Relaxed surfaces of VLi2CuS4 (P-42m)

Miller indices refer to the conventional cell with roughly a = 6.0 Å, c = 5.4 Å. A slab's termination, or an adsorbate's site, needn't be the most stable one. Unless it was free, the lattice is the bulk crystal's, which may come from another functional.

A (100) slab (6 Cu, 12 Li, 24 S and 6 V atoms), relaxed in r2SCAN:
48
Lattice="7.9869 0 0 0.8479 7.9418 0 0 0 32.3795" pbc="T T F"
Li 0 0 7.528
S 6.224 0.045 9.034
S 6.195 3.862 8.954
S 2.639 4.08 8.954
S 2.611 7.897 9.034
V 4.417 3.971 10.166
V 0 0 10.323
Cu 6.21 1.995 10.258
Li 2.165 2.089 10.27
Cu 2.625 5.946 10.258
Li 6.67 5.853 10.27
S 4.278 2.215 11.457
S 4.556 5.727 11.457
S 8.065 1.764 11.561
S 0.77 6.178 11.561
Li 4.417 3.971 13.161
Li 0 0 13.277
S 6.182 3.866 14.901
S 2.652 4.075 14.901
S 6.225 0.053 14.961
S 2.61 7.889 14.961
V 0 0 16.225
Li 2.165 2.034 16.19
Cu 6.191 1.976 16.19
V 4.417 3.971 16.154
Li 6.67 5.908 16.19
Cu 2.644 5.966 16.19
S 4.283 2.213 17.419
S 4.552 5.728 17.419
S 8.07 1.766 17.478
S 0.764 6.176 17.478
Li 4.417 3.971 19.102
Li 0 0 19.219
S 6.179 3.861 20.819
S 2.655 4.081 20.819
S 6.226 0.048 20.922
S 2.608 7.894 20.922
Li 2.111 2.04 22.11
Cu 6.213 1.992 22.121
V 4.417 3.971 22.057
Cu 2.622 5.949 22.121
Li 6.724 5.902 22.11
V 0 0 22.213
S 4.275 2.213 23.345
S 4.56 5.728 23.345
S 8.067 1.78 23.426
S 0.768 6.162 23.426
Li 4.417 3.971 24.851

A (100) slab (3 Cu, 6 Li, 12 S and 3 V atoms), relaxed in r2SCAN with the first 11 atoms held:
24
Lattice="5.3394 0 0 0 5.9398 0 0 0 30.6686" pbc="T T F"
S 4.102 1.259 11.509
S 1.237 4.681 11.509
Li 0 0 13.22
S 1.237 1.259 14.931
S 4.102 4.681 14.931
V 0 0 16.19
Cu 2.67 0 16.19
Li 0 2.97 16.19
S 4.102 1.259 17.449
S 1.237 4.681 17.449
Li 0 0 19.16
Li 0 0 7.543
S 1.251 1.284 8.954
S 4.089 4.655 8.954
Cu 2.67 0 10.245
V 0 0 10.27
Li 0 2.97 10.259
S 1.239 1.28 20.823
S 4.1 4.66 20.823
V 0 0 22.086
Cu 2.67 0 22.074
Li 0 2.97 22.092
S 4.092 1.238 23.302
S 1.247 4.702 23.302

A (110) slab (6 Cu, 12 Li, 24 S and 6 V atoms), relaxed in r2SCAN:
48
Lattice="8.4002 0 0 0 10.6788 0 0 0 27.1603" pbc="T T F"
S 3.81 4.137 7.636
S 4.59 9.477 7.636
Li 6.135 3.916 8.3
Li 2.265 9.256 8.3
V 4.451 0.081 9.341
S 2.457 0.962 9.345
V 3.949 5.421 9.341
S 5.944 6.301 9.345
S 5.976 1.634 9.363
Cu 3.9 2.723 9.432
S 2.424 6.973 9.363
Cu 4.501 8.062 9.432
S 3.798 4.231 11.166
S 4.602 9.57 11.166
Li 6.558 0.335 11.385
Li 1.842 5.674 11.385
Li 2.442 0.088 11.615
Li 5.958 5.427 11.615
S 8.207 4.314 11.802
S 0.193 9.653 11.802
V 0.155 0.212 13.58
S 6.727 1.376 13.58
S 1.885 1.519 13.58
Cu 0.023 2.883 13.58
V 8.245 5.552 13.58
S 1.673 6.715 13.58
S 6.515 6.859 13.58
Cu 8.378 8.222 13.58
S 8.207 4.314 15.358
S 0.193 9.653 15.358
Li 2.442 0.088 15.546
Li 5.958 5.427 15.546
Li 6.558 0.335 15.775
Li 1.842 5.674 15.775
S 3.798 4.231 15.994
S 4.602 9.57 15.994
Cu 3.9 2.723 17.728
Cu 4.501 8.062 17.728
V 4.451 0.081 17.819
S 2.457 0.962 17.815
S 5.976 1.634 17.797
V 3.949 5.421 17.819
S 5.944 6.301 17.815
S 2.424 6.973 17.797
Li 6.135 3.916 18.861
Li 2.265 9.256 18.861
S 3.81 4.137 19.524
S 4.59 9.477 19.524
